Relaxed structures from a DFT study of B2H6 adsorbed on hydroxylated rutile SnO2(110), with 4.7 terminal OH and 4.7 bridging OH per nm²

They can include metastable forms and reference structures, such as a clean host or a free molecule. Learned potentials proposed many of the starting structures, and made any amorphous part.

A slab (H24O108Sn48), relaxed in r2SCAN+rVV10 with the first 90 atoms held:
180
Lattice="11.7086 0 0 4.0184 10.9974 0 0 0 32" pbc="T T F"
H 0.828 0.143 5.003
H 3.453 1.976 5.006
H 6.062 3.806 5
H 8.692 5.643 5.003
H 11.317 7.475 5.007
H 13.927 9.304 5.001
O 2.922 1.295 5.444
O 5.537 3.125 5.444
O 8.164 4.962 5.444
O 10.786 6.794 5.445
O 13.402 8.622 5.445
O 4.319 10.459 5.444
H 6.565 1.755 5.693
H 9.187 3.588 5.692
H 11.807 5.422 5.694
H 2.718 7.256 5.695
H 5.341 9.089 5.694
H 7.963 10.921 5.693
O 7.095 1.01 6.107
O 9.716 2.843 6.107
O 12.337 4.676 6.109
O 3.249 6.51 6.108
O 5.871 8.343 6.108
O 8.492 10.176 6.108
O 9.669 0.12 7.24
O 12.29 1.953 7.241
O 3.202 3.786 7.242
O 5.824 5.619 7.24
O 8.445 7.452 7.241
O 11.066 9.284 7.242
Sn 2.659 1.777 7.392
Sn 5.279 3.61 7.392
Sn 7.901 5.443 7.391
Sn 10.522 7.275 7.392
Sn 13.143 9.109 7.392
Sn 4.056 10.942 7.392
Sn 8.5 1.793 7.465
Sn 11.122 3.626 7.466
Sn 2.034 5.459 7.466
Sn 4.655 7.292 7.465
Sn 7.277 9.125 7.465
Sn 9.898 10.958 7.466
O 4.719 1.633 7.638
O 7.339 3.466 7.635
O 9.961 5.299 7.638
O 12.582 7.132 7.638
O 3.494 8.965 7.635
O 6.116 10.798 7.637
O 7.262 0.776 8.745
O 9.883 2.609 8.745
O 12.504 4.442 8.746
O 3.417 6.274 8.745
O 6.038 8.107 8.745
O 8.659 9.94 8.746
O 11.658 0.071 9.449
O 2.571 1.904 9.449
O 5.192 3.738 9.449
O 7.813 5.571 9.449
O 10.434 7.403 9.45
O 13.056 9.236 9.45
Sn 1.314 0.911 10.747
O 5.114 1.058 10.712
Sn 3.936 2.744 10.747
O 7.735 2.891 10.712
Sn 6.556 4.577 10.747
O 10.356 4.724 10.713
Sn 9.178 6.41 10.747
O 12.977 6.557 10.713
Sn 11.799 8.243 10.747
O 3.89 8.39 10.713
Sn 14.42 10.076 10.748
O 6.511 10.223 10.714
Sn 7.173 0.904 10.802
Sn 9.794 2.737 10.802
Sn 12.415 4.57 10.802
Sn 3.328 6.403 10.802
Sn 5.949 8.236 10.802
Sn 8.57 10.069 10.803
O 9.226 0.759 10.857
O 11.847 2.592 10.857
O 2.76 4.425 10.857
O 5.381 6.258 10.858
O 8.002 8.091 10.858
O 10.623 9.924 10.857
O 2.657 1.782 12.054
O 5.278 3.615 12.054
O 7.899 5.448 12.054
O 10.52 7.28 12.055
O 13.141 9.114 12.055
O 4.054 10.947 12.054
O 7.123 0.975 12.847
O 9.748 2.808 12.847
O 5.897 8.305 12.847
O 8.522 10.142 12.847
O 12.368 4.64 12.85
O 3.278 6.472 12.851
O 9.643 0.161 14.046
O 12.265 1.996 14.047
O 3.177 3.829 14.047
O 5.796 5.662 14.046
O 8.421 7.496 14.041
O 11.039 9.328 14.043
Sn 11.695 0.02 14.101
Sn 8.467 1.844 14.149
Sn 2.609 1.851 14.099
Sn 5.23 3.683 14.098
Sn 7.85 5.519 14.099
Sn 10.473 7.349 14.101
Sn 7.244 9.176 14.144
Sn 13.093 9.181 14.101
Sn 5.846 0.011 14.156
O 4.668 1.696 14.185
O 7.29 3.531 14.189
Sn 11.09 3.68 14.159
O 9.909 5.364 14.188
Sn 13.71 5.51 14.162
O 12.53 7.195 14.19
Sn 4.619 7.342 14.159
O 3.445 9.031 14.189
O 6.064 10.861 14.193
O 7.212 0.849 15.45
O 9.835 2.672 15.445
O 6.001 8.178 15.445
O 12.453 4.519 15.46
O 3.36 6.356 15.461
O 8.603 10.012 15.452
O 11.609 0.147 16.162
O 2.526 1.971 16.156
O 5.144 3.804 16.151
O 7.76 5.654 16.155
O 10.387 7.48 16.158
O 13.003 9.297 16.156
O 10.296 4.776 17.229
O 3.868 8.474 17.237
O 5.061 1.121 17.259
O 7.688 2.951 17.258
O 12.933 6.616 17.298
O 6.461 10.279 17.301
Sn 1.285 0.961 17.433
Sn 3.902 2.8 17.437
Sn 6.527 4.62 17.426
Sn 9.154 6.452 17.433
Sn 14.384 10.116 17.43
Sn 7.124 0.975 17.506
Sn 9.747 2.804 17.498
Sn 12.363 4.641 17.528
Sn 3.277 6.479 17.526
Sn 5.905 8.294 17.495
Sn 11.768 8.286 17.453
Sn 8.526 10.143 17.506
O 5.357 6.287 17.641
O 9.201 0.796 17.657
O 11.822 2.626 17.652
O 2.732 4.469 17.657
O 7.981 8.133 17.696
O 10.599 9.963 17.657
O 2.684 1.748 18.794
O 5.315 3.574 18.789
O 7.926 5.411 18.795
O 10.55 7.226 18.797
O 13.182 9.068 18.792
O 4.068 10.927 18.804
H 3.22 1.015 19.213
H 5.846 2.825 19.199
H 8.455 4.664 19.205
H 11.078 6.459 19.203
H 13.718 8.303 19.196
H 4.558 10.23 19.294
O 9.487 3.294 19.447
O 2.999 7.003 19.447
O 6.861 1.458 19.453
O 11.979 5.085 19.451
O 5.555 8.604 19.473
O 8.327 10.669 19.459
H 11.39 4.41 19.822
H 3.831 7.398 19.758
H 6.308 0.785 19.877
H 8.973 2.61 19.898
H 6.16 8.126 20.049
H 7.898 9.978 19.975
